Relaxed structures: Nb3Ru4Cu

In Nb3Ru4Cu, every Cu atom was replaced by Al, Ag or Ir. Each began in the structure of Nb3Ru4Cu, and the atoms and the lattice relaxed within its symmetry.

Nb3Ru4Cu (I4/mmm), relaxed in optB88-vdW (VASP):
{"group": "I4/mmm", "cell": {"a": 4.452, "c": 12.382}, "sites": [["Cu", "2b", 0, 0, 0.5], ["Nb", "2a", 0, 0, 0], ["Nb", "4e", 0, 0, 0.2594], ["Ru", "8g", 0, 0.5, 0.1259]]}

Nb3Ru4Cu (I4/mmm), relaxed in TM (VASP):
{"group": "I4/mmm", "cell": {"a": 4.411, "c": 12.278}, "sites": [["Cu", "2b", 0, 0, 0.5], ["Nb", "2a", 0, 0, 0], ["Nb", "4e", 0, 0, 0.2584], ["Ru", "8g", 0, 0.5, 0.1259]]}

Nb3Ru4Cu (I4/mmm), relaxed in r2SCAN+SOC (our DFT code):
{"group": "I4/mmm", "cell": {"a": 4.422, "c": 12.3}, "sites": [["Cu", "2b", 0, 0, 0.5], ["Nb", "2a", 0, 0, 0], ["Nb", "4e", 0, 0, 0.2596], ["Ru", "8g", 0, 0.5, 0.1265]]}

Nb3Ru4Cu (I4/mmm), relaxed in HISS (our DFT code):
{"group": "I4/mmm", "cell": {"a": 4.395, "c": 12.24}, "sites": [["Cu", "2b", 0, 0, 0.5], ["Nb", "2a", 0, 0, 0], ["Nb", "4e", 0, 0, 0.2598], ["Ru", "8g", 0, 0.5, 0.1276]]}

Nb3Ru4Cu (I4/mmm), relaxed in HSE06 (our DFT code):
{"group": "I4/mmm", "cell": {"a": 4.402, "c": 12.277}, "sites": [["Cu", "2b", 0, 0, 0.5], ["Nb", "2a", 0, 0, 0], ["Nb", "4e", 0, 0, 0.2599], ["Ru", "8g", 0, 0.5, 0.1274]]}

Nb3Ru4Al (I4/mmm), relaxed in PBEsol (our DFT code):
{"group": "I4/mmm", "cell": {"a": 4.33, "c": 12.692}, "sites": [["Al", "2b", 0, 0, 0.5], ["Nb", "2a", 0, 0, 0], ["Nb", "4e", 0, 0, 0.2535], ["Ru", "8g", 0, 0.5, 0.1195]]}

Nb3Ru4Al (I4/mmm), relaxed in optB88-vdW (VASP):
{"group": "I4/mmm", "cell": {"a": 4.375, "c": 12.898}, "sites": [["Al", "2b", 0, 0, 0.5], ["Nb", "2a", 0, 0, 0], ["Nb", "4e", 0, 0, 0.2544], ["Ru", "8g", 0, 0.5, 0.1192]]}

Nb3Ru4Al (I4/mmm), relaxed in r2SCAN+SOC (our DFT code):
{"group": "I4/mmm", "cell": {"a": 4.358, "c": 12.746}, "sites": [["Al", "2b", 0, 0, 0.5], ["Nb", "2a", 0, 0, 0], ["Nb", "4e", 0, 0, 0.2544], ["Ru", "8g", 0, 0.5, 0.1194]]}

Nb3Ru4Al (I4/mmm), relaxed in HISS (our DFT code):
{"group": "I4/mmm", "cell": {"a": 4.345, "c": 12.55}, "sites": [["Al", "2b", 0, 0, 0.5], ["Nb", "2a", 0, 0, 0], ["Nb", "4e", 0, 0, 0.2551], ["Ru", "8g", 0, 0.5, 0.1202]]}

Nb3Ru4Al (I4/mmm), relaxed in HSE06 (our DFT code):
{"group": "I4/mmm", "cell": {"a": 4.346, "c": 12.633}, "sites": [["Al", "2b", 0, 0, 0.5], ["Nb", "2a", 0, 0, 0], ["Nb", "4e", 0, 0, 0.2549], ["Ru", "8g", 0, 0.5, 0.12]]}

Nb3Ru4Ag (I4/mmm), relaxed in optB88-vdW (VASP):
{"group": "I4/mmm", "cell": {"a": 4.488, "c": 12.657}, "sites": [["Ag", "2b", 0, 0, 0.5], ["Nb", "2a", 0, 0, 0], ["Nb", "4e", 0, 0, 0.258], ["Ru", "8g", 0, 0.5, 0.131]]}

Nb3Ru4Ag (I4/mmm), relaxed in TM (VASP):
{"group": "I4/mmm", "cell": {"a": 4.448, "c": 12.554}, "sites": [["Ag", "2b", 0, 0, 0.5], ["Nb", "2a", 0, 0, 0], ["Nb", "4e", 0, 0, 0.2572], ["Ru", "8g", 0, 0.5, 0.1308]]}

Nb3Ru4Ag (I4/mmm), relaxed in r2SCAN+SOC (our DFT code):
{"group": "I4/mmm", "cell": {"a": 4.458, "c": 12.585}, "sites": [["Ag", "2b", 0, 0, 0.5], ["Nb", "2a", 0, 0, 0], ["Nb", "4e", 0, 0, 0.2583], ["Ru", "8g", 0, 0.5, 0.1313]]}

Nb3Ru4Ag (I4/mmm), relaxed in HISS (our DFT code):
{"group": "I4/mmm", "cell": {"a": 4.427, "c": 12.519}, "sites": [["Ag", "2b", 0, 0, 0.5], ["Nb", "2a", 0, 0, 0], ["Nb", "4e", 0, 0, 0.2583], ["Ru", "8g", 0, 0.5, 0.132]]}

Nb3Ru4Ag (I4/mmm), relaxed in HSE06 (our DFT code):
{"group": "I4/mmm", "cell": {"a": 4.435, "c": 12.552}, "sites": [["Ag", "2b", 0, 0, 0.5], ["Nb", "2a", 0, 0, 0], ["Nb", "4e", 0, 0, 0.2585], ["Ru", "8g", 0, 0.5, 0.1319]]}

Nb3Ru4Ir (I4/mmm), relaxed in PBEsol (our DFT code):
{"group": "I4/mmm", "cell": {"a": 3.925, "c": 15.528}, "sites": [["Ir", "2b", 0, 0, 0.5], ["Nb", "2a", 0, 0, 0], ["Nb", "4e", 0, 0, 0.2393], ["Ru", "8g", 0, 0.5, 0.1214]]}

Nb3Ru4Ir (I4/mmm), relaxed in optB88-vdW (VASP):
{"group": "I4/mmm", "cell": {"a": 3.978, "c": 15.718}, "sites": [["Ir", "2b", 0, 0, 0.5], ["Nb", "2a", 0, 0, 0], ["Nb", "4e", 0, 0, 0.2391], ["Ru", "8g", 0, 0.5, 0.1216]]}

Nb3Ru4Ir (I4/mmm), relaxed in r2SCAN+SOC (our DFT code):
{"group": "I4/mmm", "cell": {"a": 3.96, "c": 15.57}, "sites": [["Ir", "2b", 0, 0, 0.5], ["Nb", "2a", 0, 0, 0], ["Nb", "4e", 0, 0, 0.2354], ["Ru", "8g", 0, 0.5, 0.1213]]}

Nb3Ru4Ir (I4/mmm), relaxed in HISS (our DFT code):
{"group": "I4/mmm", "cell": {"a": 3.95, "c": 15.42}, "sites": [["Ir", "2b", 0, 0, 0.5], ["Nb", "2a", 0, 0, 0], ["Nb", "4e", 0, 0, 0.2278], ["Ru", "8g", 0, 0.5, 0.1219]]}

Nb3Ru4Ir (I4/mmm), relaxed in HSE06 (our DFT code):
{"group": "I4/mmm", "cell": {"a": 3.947, "c": 15.524}, "sites": [["Ir", "2b", 0, 0, 0.5], ["Nb", "2a", 0, 0, 0], ["Nb", "4e", 0, 0, 0.2292], ["Ru", "8g", 0, 0.5, 0.1218]]}

Nb3Ru4Ag (I4/mmm), held on the lattice of Nb3Ru4Cu, relaxed in r2SCAN (our DFT code):
{"group": "I4/mmm", "cell": {"a": 4.422, "c": 12.299}, "sites": [["Ag", "2b", 0, 0, 0.5], ["Nb", "2a", 0, 0, 0], ["Nb", "4e", 0, 0, 0.258], ["Ru", "8g", 0, 0.5, 0.1304]]}

Nb3Ru4Ag (I4/mmm), held on the lattice of Nb3Ru4Cu, relaxed in PBEsol (our DFT code):
{"group": "I4/mmm", "cell": {"a": 4.393, "c": 12.229}, "sites": [["Ag", "2b", 0, 0, 0.5], ["Nb", "2a", 0, 0, 0], ["Nb", "4e", 0, 0, 0.2574], ["Ru", "8g", 0, 0.5, 0.1302]]}

Nb3Ru4Ag (I4/mmm), held on the lattice of Nb3Ru4Cu, relaxed in optB88-vdW (VASP):
{"group": "I4/mmm", "cell": {"a": 4.452, "c": 12.382}, "sites": [["Ag", "2b", 0, 0, 0.5], ["Nb", "2a", 0, 0, 0], ["Nb", "4e", 0, 0, 0.2577], ["Ru", "8g", 0, 0.5, 0.13]]}

Nb3Ru4Ag (I4/mmm), held on the lattice of Nb3Ru4Cu, relaxed in r2SCAN+SOC (our DFT code):
{"group": "I4/mmm", "cell": {"a": 4.422, "c": 12.3}, "sites": [["Ag", "2b", 0, 0, 0.5], ["Nb", "2a", 0, 0, 0], ["Nb", "4e", 0, 0, 0.258], ["Ru", "8g", 0, 0.5, 0.1304]]}

Nb3Ru4Ag (I4/mmm), held on the lattice of Nb3Ru4Cu, relaxed in HISS (our DFT code):
{"group": "I4/mmm", "cell": {"a": 4.396, "c": 12.236}, "sites": [["Ag", "2b", 0, 0, 0.5], ["Nb", "2a", 0, 0, 0], ["Nb", "4e", 0, 0, 0.2582], ["Ru", "8g", 0, 0.5, 0.131]]}

Nb3Ru4Ag (I4/mmm), held on the lattice of Nb3Ru4Cu, relaxed in HSE06 (our DFT code):
{"group": "I4/mmm", "cell": {"a": 4.404, "c": 12.267}, "sites": [["Ag", "2b", 0, 0, 0.5], ["Nb", "2a", 0, 0, 0], ["Nb", "4e", 0, 0, 0.2583], ["Ru", "8g", 0, 0.5, 0.1309]]}
